Relaxed structures: P4/mbm V3B2(100) on P-4m2 Ga2AsP(100) [zincblende (110)]

4 cells of V3B2(100) on 3 of Ga2AsP(100), with [010] along [001]; the film is strained by −2.3% and −2.4% in the plane and +1.0% along its normal. The learned potential PET-MAD placed the film on the substrate, for up to three pairs of terminations. DFT then relaxed up to 6 Å on each side of the interface, with the rest of the substrate held and the rest of the film rigid, and the same atoms of each slab alone.

The interface (18 As, 32 B, 36 Ga, 18 P and 48 V atoms), relaxed in r2SCAN+rVV10:
152
Lattice="0 5.5611 0 -11.7367 0 0 0 0 48" pbc="T T F"
As -7.824 0.17 7.233
As -3.912 0.17 7.233
As 0 0.17 7.233
Ga -9.781 4.547 7.969
Ga -5.869 4.547 7.969
Ga -1.956 4.547 7.969
Ga -11.73 1.435 9.355
Ga -7.818 1.435 9.355
Ga -3.906 1.435 9.355
P -9.775 2.784 9.502
P -5.863 2.784 9.502
P -1.951 2.784 9.502
As -11.733 0.038 11.395
As -7.821 0.038 11.395
As -3.908 0.038 11.395
Ga -9.776 4.15 11.453
Ga -5.864 4.15 11.453
Ga -1.952 4.15 11.453
Ga -7.824 1.439 13.38
Ga -3.912 1.439 13.38
Ga 0 1.439 13.38
P -9.781 2.781 13.38
P -5.868 2.781 13.38
P -1.956 2.781 13.38
As -7.824 0 15.336
As -3.912 0 15.336
As 0 0 15.336
Ga -9.781 4.122 15.336
Ga -5.868 4.122 15.336
Ga -1.956 4.122 15.336
Ga -7.824 1.439 17.292
Ga -3.912 1.439 17.292
Ga 0 1.439 17.292
P -9.781 2.781 17.292
P -5.868 2.781 17.292
P -1.956 2.781 17.292
As -7.824 0 19.248
As -3.912 0 19.248
As 0 0 19.248
Ga -9.781 4.122 19.248
Ga -5.868 4.122 19.248
Ga -1.956 4.122 19.248
Ga -7.824 1.439 21.205
Ga -3.912 1.439 21.205
Ga 0 1.439 21.205
P -9.781 2.781 21.205
P -5.868 2.781 21.205
P -1.956 2.781 21.205
As -7.824 0 23.161
As -3.912 0 23.161
As 0 0 23.161
Ga -9.781 4.122 23.161
Ga -5.868 4.122 23.161
Ga -1.956 4.122 23.161
Ga -11.722 1.434 25.139
Ga -3.927 1.434 25.139
Ga -7.824 1.461 25.096
P -9.796 2.783 25.108
P -5.853 2.783 25.108
P -1.956 2.755 25.052
Ga -1.956 4.262 26.825
As -7.824 5.405 26.909
Ga -9.849 4.068 27.102
Ga -5.799 4.068 27.102
As -3.908 0.075 27.182
As -0.003 0.075 27.182
P -1.955 3.023 28.787
Ga -7.823 1.082 28.896
P -9.706 2.634 29
P -5.941 2.633 29
Ga -3.603 1.27 29.403
Ga -0.306 1.271 29.403
V -3.425 4.221 30.353
V -0.484 4.221 30.353
V -9.291 4.405 30.453
V -6.355 4.405 30.453
B -1.955 0.227 30.702
B -10.749 0.255 30.802
B -7.823 0.32 30.837
B -4.897 0.255 30.802
V -7.823 2.528 31.069
V -1.955 2.44 31.263
V -10.722 2.486 31.252
V -4.924 2.486 31.251
B -10.774 4.616 32.017
B -7.823 4.631 32.013
B -4.872 4.616 32.017
B -1.955 4.599 31.956
V -3.406 0.692 32.325
V -0.504 0.692 32.325
V -9.298 0.721 32.372
V -6.348 0.721 32.372
V -9.292 3.475 33.163
V -6.354 3.475 33.163
V -3.416 3.463 33.158
V -0.493 3.463 33.158
B -10.771 1.868 33.542
B -7.823 1.888 33.529
B -4.875 1.868 33.542
B -1.955 1.857 33.536
V -10.764 5.261 34.203
V -7.823 5.271 34.196
V -4.881 5.261 34.203
V -1.954 5.251 34.191
B -10.758 3.101 34.818
B -7.823 3.104 34.816
B -4.888 3.101 34.818
B -1.954 3.097 34.819
V -9.291 1.482 35.191
V -6.355 1.482 35.191
V -3.419 1.478 35.191
V -0.49 1.478 35.191
V -9.29 4.261 36.046
V -6.356 4.261 36.046
V -3.421 4.261 36.046
V -0.487 4.261 36.046
B -10.757 0.317 36.428
B -7.823 0.317 36.428
B -4.888 0.317 36.428
B -1.954 0.317 36.428
V -10.758 2.478 37.046
V -7.823 2.478 37.046
V -4.889 2.478 37.046
V -1.955 2.478 37.046
B -10.757 4.646 37.712
B -7.823 4.646 37.712
B -4.889 4.646 37.712
B -1.954 4.646 37.712
V -9.29 0.688 38.073
V -6.355 0.688 38.073
V -3.421 0.688 38.073
V -0.487 0.688 38.073
V -9.29 3.478 38.881
V -6.356 3.478 38.881
V -3.421 3.478 38.881
V -0.487 3.478 38.881
B -10.757 1.81 39.259
B -7.823 1.81 39.259
B -4.888 1.81 39.259
B -1.954 1.81 39.259
V -10.757 5.239 40.06
V -7.823 5.239 40.06
V -4.889 5.239 40.06
V -1.955 5.239 40.06
B -10.758 3.059 40.45
B -7.824 3.059 40.45
B -4.889 3.059 40.45
B -1.955 3.059 40.45
V -9.29 1.608 40.831
V -6.356 1.608 40.831
V -3.422 1.608 40.831
V -0.488 1.608 40.831

The strained slab of P4/mbm V3B2(100) alone (32 B and 48 V atoms), relaxed in r2SCAN+rVV10:
80
Lattice="0 5.5611 0 -11.7367 0 0 0 0 24" pbc="T T F"
V -9.289 4.387 6.782
V -6.355 4.387 6.782
V -3.421 4.386 6.782
V -0.486 4.386 6.782
B -10.756 0.277 7.162
B -7.822 0.277 7.162
B -4.888 0.277 7.162
B -1.954 0.276 7.162
V -10.756 2.505 7.565
V -7.822 2.505 7.565
V -4.888 2.505 7.565
V -1.954 2.505 7.565
B -10.756 4.612 8.37
B -7.822 4.612 8.37
B -4.888 4.612 8.37
B -1.954 4.611 8.37
V -9.289 0.739 8.714
V -6.355 0.739 8.714
V -3.421 0.739 8.714
V -0.486 0.739 8.714
V -9.289 3.49 9.54
V -6.355 3.49 9.54
V -3.421 3.49 9.54
V -0.486 3.49 9.54
B -10.756 1.891 9.905
B -7.822 1.891 9.905
B -4.888 1.891 9.905
B -1.954 1.891 9.905
V -10.756 5.282 10.561
V -7.822 5.282 10.561
V -4.888 5.282 10.561
V -1.954 5.282 10.561
B -10.756 3.119 11.188
B -7.822 3.119 11.188
B -4.888 3.119 11.188
B -1.954 3.119 11.188
V -9.289 1.498 11.568
V -6.355 1.498 11.568
V -3.421 1.498 11.568
V -0.486 1.498 11.568
V -9.289 4.281 12.419
V -6.355 4.281 12.419
V -3.421 4.281 12.419
V -0.486 4.281 12.419
B -10.756 0.337 12.802
B -7.822 0.337 12.802
B -4.888 0.337 12.802
B -1.953 0.337 12.802
V -10.757 2.498 13.419
V -7.822 2.498 13.419
V -4.888 2.498 13.419
V -1.954 2.498 13.419
B -10.756 4.666 14.086
B -7.822 4.666 14.086
B -4.888 4.666 14.086
B -1.954 4.666 14.086
V -9.289 0.708 14.447
V -6.354 0.708 14.447
V -3.42 0.708 14.447
V -0.486 0.708 14.447
V -9.289 3.499 15.254
V -6.355 3.499 15.254
V -3.421 3.499 15.254
V -0.486 3.499 15.254
B -10.756 1.83 15.633
B -7.822 1.83 15.633
B -4.888 1.83 15.633
B -1.953 1.83 15.633
V -10.756 5.26 16.433
V -7.822 5.26 16.433
V -4.888 5.26 16.433
V -1.954 5.26 16.433
B -10.757 3.079 16.823
B -7.823 3.079 16.823
B -4.888 3.079 16.823
B -1.954 3.079 16.823
V -9.289 1.629 17.205
V -6.355 1.629 17.205
V -3.421 1.629 17.205
V -0.487 1.629 17.205

The interface (18 As, 32 B, 36 Ga, 18 P and 48 V atoms), relaxed in r2SCAN+rVV10:
152
Lattice="0 5.5611 0 -11.7367 0 0 0 0 48" pbc="T T F"
As -7.824 0.17 7.139
As -3.912 0.17 7.139
As 0 0.17 7.139
Ga -9.781 4.547 7.874
Ga -5.869 4.547 7.874
Ga -1.956 4.547 7.874
Ga -11.73 1.435 9.261
Ga -7.818 1.435 9.261
Ga -3.906 1.435 9.261
P -9.775 2.784 9.408
P -5.863 2.784 9.408
P -1.951 2.784 9.408
As -11.733 0.038 11.3
As -7.821 0.038 11.3
As -3.908 0.038 11.3
Ga -9.776 4.15 11.358
Ga -5.864 4.15 11.358
Ga -1.952 4.15 11.358
Ga -7.824 1.439 13.285
Ga -3.912 1.439 13.285
Ga 0 1.439 13.285
P -9.781 2.781 13.285
P -5.868 2.781 13.285
P -1.956 2.781 13.285
As -7.824 0 15.241
As -3.912 0 15.241
As 0 0 15.241
Ga -9.781 4.122 15.241
Ga -5.868 4.122 15.241
Ga -1.956 4.122 15.241
Ga -7.824 1.439 17.198
Ga -3.912 1.439 17.198
Ga 0 1.439 17.198
P -9.781 2.781 17.198
P -5.868 2.781 17.198
P -1.956 2.781 17.198
As -7.824 0 19.154
As -3.912 0 19.154
As 0 0 19.154
Ga -9.781 4.122 19.154
Ga -5.868 4.122 19.154
Ga -1.956 4.122 19.154
Ga -7.824 1.439 21.11
Ga -3.912 1.439 21.11
Ga 0 1.439 21.11
P -9.781 2.781 21.11
P -5.868 2.781 21.11
P -1.956 2.781 21.11
As -7.824 0 23.066
As -3.912 0 23.066
As 0 0 23.066
Ga -9.781 4.122 23.066
Ga -5.868 4.122 23.066
Ga -1.956 4.122 23.066
P -9.76 2.713 24.92
P -1.98 2.714 24.92
Ga -0.002 1.462 24.98
Ga -7.766 1.428 25.061
Ga -3.975 1.429 25.059
P -5.87 2.856 25.163
Ga -9.797 4.12 26.747
Ga -1.947 4.121 26.747
As -0.004 5.534 26.885
As -7.853 5.507 27.035
As -3.891 5.51 27.032
Ga -5.869 3.977 27.415
P -10.058 2.802 28.708
P -1.693 2.801 28.708
Ga -0.007 1.04 29.052
Ga -8.388 1.109 29.119
Ga -3.363 1.109 29.119
P -5.875 1.271 29.463
V -5.871 3.676 30.062
V -0.008 3.728 30.192
V -8.591 3.804 30.236
V -3.164 3.806 30.233
B -5.877 0.146 31.003
B -8.771 0.213 31.001
B -2.98 0.213 31.001
B -0.007 0.19 30.965
V -10.256 1.916 31.27
V -7.316 1.915 31.348
V -4.435 1.914 31.349
V -1.495 1.916 31.27
V -10.261 4.639 32.133
V -1.49 4.639 32.133
V -7.33 4.63 32.186
V -4.421 4.63 32.186
B -0.007 3.035 32.435
B -8.808 3.041 32.47
B -5.876 3.036 32.516
B -2.943 3.041 32.469
V -8.819 0.891 33.129
V -5.876 0.879 33.146
V -2.932 0.891 33.129
V -0.007 0.896 33.092
B -8.813 4.272 33.784
B -5.876 4.262 33.809
B -2.938 4.272 33.784
B -0.007 4.278 33.756
V -10.281 2.654 34.139
V -1.47 2.654 34.139
V -7.347 2.647 34.172
V -4.405 2.647 34.172
V -10.281 5.43 34.985
V -7.346 5.431 34.995
V -4.406 5.431 34.995
V -1.47 5.43 34.985
B -8.817 1.489 35.367
B -5.876 1.488 35.374
B -2.934 1.489 35.367
B -0.007 1.489 35.355
V -8.81 3.647 36.01
V -5.876 3.647 36.01
V -2.942 3.647 36.01
V -0.007 3.647 36.01
B -8.81 0.249 36.642
B -5.876 0.249 36.642
B -2.942 0.249 36.642
B -0.008 0.249 36.642
V -10.277 1.876 37.028
V -7.343 1.876 37.028
V -4.409 1.876 37.028
V -1.475 1.876 37.028
V -10.277 4.639 37.839
V -7.343 4.639 37.839
V -4.409 4.639 37.839
V -1.475 4.639 37.839
B -8.811 3.026 38.279
B -5.877 3.026 38.279
B -2.942 3.026 38.279
B -0.008 3.026 38.279
V -8.809 0.871 38.839
V -5.875 0.871 38.839
V -2.941 0.871 38.839
V -0.007 0.871 38.839
B -8.81 4.306 39.51
B -5.876 4.306 39.51
B -2.942 4.306 39.51
B -0.008 4.306 39.51
V -10.279 2.689 39.949
V -7.345 2.689 39.949
V -4.41 2.689 39.949
V -1.476 2.689 39.949
V -10.279 5.497 40.672
V -7.345 5.497 40.672
V -4.41 5.497 40.672
V -1.476 5.497 40.672
B -8.811 1.42 40.909
B -5.877 1.42 40.909
B -2.943 1.42 40.909
B -0.009 1.42 40.909

The strained slab of P4/mbm V3B2(100) alone (32 B and 48 V atoms), relaxed in r2SCAN+rVV10:
80
Lattice="0 5.5611 0 -11.7367 0 0 0 0 24" pbc="T T F"
V -11.575 3.701 6.659
V -8.955 3.674 6.67
V -5.707 3.701 6.659
V -3.086 3.674 6.67
B -8.764 0.222 7.381
B -5.93 0.22 7.38
B -2.895 0.222 7.381
B -0.061 0.22 7.38
V -10.281 1.799 7.643
V -4.413 1.799 7.643
V -7.346 1.864 7.678
V -1.478 1.864 7.678
V -10.28 4.596 8.47
V -7.35 4.601 8.503
V -4.412 4.596 8.47
V -1.481 4.601 8.503
B -5.87 2.99 8.848
B -0.002 2.99 8.848
B -8.824 2.987 8.85
B -2.956 2.987 8.85
V -8.802 0.854 9.527
V -5.892 0.855 9.526
V -2.934 0.854 9.527
V -0.024 0.855 9.526
B -8.814 4.237 10.151
B -5.878 4.238 10.15
B -2.946 4.237 10.151
B -0.01 4.238 10.15
V -10.28 2.613 10.533
V -7.346 2.621 10.534
V -4.412 2.613 10.533
V -1.478 2.621 10.534
V -10.281 5.394 11.37
V -7.346 5.392 11.366
V -4.413 5.394 11.37
V -1.478 5.392 11.366
B -8.815 1.454 11.751
B -5.878 1.454 11.75
B -2.946 1.454 11.751
B -0.01 1.454 11.75
V -8.813 3.611 12.39
V -5.879 3.611 12.39
V -2.945 3.611 12.39
V -0.011 3.611 12.39
B -8.813 0.212 13.023
B -5.879 0.212 13.023
B -2.945 0.212 13.023
B -0.011 0.212 13.023
V -10.281 1.839 13.409
V -7.347 1.839 13.409
V -4.412 1.839 13.409
V -1.478 1.839 13.409
V -10.28 4.602 14.22
V -7.346 4.602 14.22
V -4.412 4.602 14.22
V -1.478 4.602 14.22
B -8.814 2.989 14.66
B -5.88 2.989 14.66
B -2.946 2.989 14.66
B -0.012 2.989 14.66
V -8.813 0.834 15.22
V -5.879 0.834 15.22
V -2.945 0.834 15.22
V -0.01 0.834 15.22
B -8.813 4.269 15.891
B -5.879 4.269 15.891
B -2.945 4.269 15.891
B -0.011 4.269 15.891
V -10.282 2.652 16.329
V -7.348 2.652 16.329
V -4.414 2.652 16.329
V -1.48 2.652 16.329
V -10.282 5.46 17.053
V -7.348 5.46 17.053
V -4.414 5.46 17.053
V -1.48 5.46 17.053
B -8.814 1.383 17.29
B -5.88 1.383 17.29
B -2.946 1.383 17.29
B -0.012 1.383 17.29

The interface (18 As, 32 B, 36 Ga, 18 P and 48 V atoms), relaxed in r2SCAN+rVV10:
152
Lattice="0 5.5611 0 -11.7367 0 0 0 0 48" pbc="T T F"
P -9.78 2.947 7.25
P -5.868 2.947 7.25
P -1.956 2.947 7.25
Ga -7.826 1.808 7.791
Ga -3.914 1.808 7.791
Ga -0.001 1.808 7.791
Ga -9.775 4.116 9.318
Ga -5.863 4.116 9.318
Ga -1.951 4.116 9.318
As -11.732 5.553 9.361
As -7.82 5.553 9.361
As -3.907 5.553 9.361
Ga -11.735 1.444 11.332
Ga -7.823 1.444 11.332
Ga -3.91 1.444 11.332
P -9.779 2.796 11.318
P -5.867 2.796 11.318
P -1.955 2.796 11.318
As -7.824 0 13.279
As -3.912 0 13.279
As 0 0 13.279
Ga -9.781 4.122 13.279
Ga -5.868 4.122 13.279
Ga -1.956 4.122 13.279
Ga -7.824 1.439 15.235
Ga -3.912 1.439 15.235
Ga 0 1.439 15.235
P -9.781 2.781 15.235
P -5.868 2.781 15.235
P -1.956 2.781 15.235
As -7.824 0 17.191
As -3.912 0 17.191
As 0 0 17.191
Ga -9.781 4.122 17.191
Ga -5.868 4.122 17.191
Ga -1.956 4.122 17.191
Ga -7.824 1.439 19.148
Ga -3.912 1.439 19.148
Ga 0 1.439 19.148
P -9.781 2.781 19.148
P -5.868 2.781 19.148
P -1.956 2.781 19.148
As -7.824 0 21.104
As -3.912 0 21.104
As 0 0 21.104
Ga -9.781 4.122 21.104
Ga -5.868 4.122 21.104
Ga -1.956 4.122 21.104
Ga -7.824 1.439 23.06
Ga -3.912 1.439 23.06
Ga 0 1.439 23.06
P -9.781 2.781 23.06
P -5.868 2.781 23.06
P -1.956 2.781 23.06
Ga -9.781 4.136 24.997
Ga -5.883 4.116 25.037
Ga -1.941 4.116 25.038
As -3.912 5.536 24.964
As -7.811 5.56 25.015
As -0.014 5.56 25.015
Ga -3.913 1.585 26.742
P -9.781 2.624 26.818
Ga -7.755 1.401 27.002
Ga -0.07 1.401 27.002
P -5.857 2.845 27.063
P -1.968 2.845 27.064
As -3.913 0.135 28.656
Ga -9.78 3.695 28.828
As -11.702 5.323 28.855
As -7.859 5.323 28.855
Ga -5.581 3.896 29.313
Ga -2.244 3.896 29.313
V -5.387 1.335 30.346
V -2.438 1.335 30.346
V -11.251 1.525 30.436
V -8.31 1.525 30.436
B -3.912 2.912 30.667
B -6.844 2.943 30.765
B -0.98 2.942 30.765
B -9.78 3.006 30.791
V -9.78 5.211 31.057
V -3.912 5.119 31.236
V -6.87 5.168 31.236
V -0.955 5.168 31.236
B -3.912 1.725 31.933
B -6.828 1.744 31.991
B -0.997 1.744 31.991
B -9.78 1.758 31.985
V -11.256 3.409 32.338
V -8.305 3.409 32.338
V -5.361 3.381 32.304
V -2.463 3.381 32.304
V -11.25 0.603 33.137
V -8.31 0.603 33.137
V -5.373 0.59 33.138
V -2.451 0.59 33.138
B -3.912 4.545 33.513
B -9.78 4.576 33.499
B -6.833 4.556 33.516
B -0.992 4.556 33.516
V -9.78 2.398 34.167
V -6.84 2.387 34.176
V -3.912 2.377 34.167
V -0.984 2.387 34.176
B -9.78 0.23 34.789
B -6.846 0.228 34.793
B -3.912 0.223 34.797
B -0.978 0.228 34.793
V -11.248 4.17 35.163
V -8.313 4.17 35.163
V -5.377 4.166 35.166
V -2.447 4.166 35.166
V -11.247 1.387 36.02
V -8.313 1.387 36.02
V -5.379 1.387 36.02
V -2.445 1.387 36.02
B -9.78 3.004 36.403
B -6.846 3.004 36.403
B -3.912 3.004 36.403
B -0.978 3.004 36.403
V -9.781 5.165 37.02
V -6.847 5.165 37.02
V -3.913 5.165 37.02
V -0.978 5.165 37.02
B -9.78 1.772 37.687
B -6.846 1.772 37.687
B -3.912 1.772 37.687
B -0.978 1.772 37.687
V -11.247 3.376 38.047
V -8.313 3.376 38.047
V -5.379 3.376 38.047
V -2.445 3.376 38.047
V -11.247 0.605 38.855
V -8.313 0.605 38.855
V -5.379 0.605 38.855
V -2.445 0.605 38.855
B -9.78 4.498 39.233
B -6.846 4.498 39.233
B -3.912 4.498 39.233
B -0.978 4.498 39.233
V -9.781 2.366 40.034
V -6.846 2.366 40.034
V -3.912 2.366 40.034
V -0.978 2.366 40.034
B -9.781 0.186 40.424
B -6.847 0.186 40.424
B -3.913 0.186 40.424
B -0.979 0.186 40.424
V -11.248 4.296 40.806
V -8.313 4.296 40.806
V -5.379 4.296 40.806
V -2.445 4.296 40.806
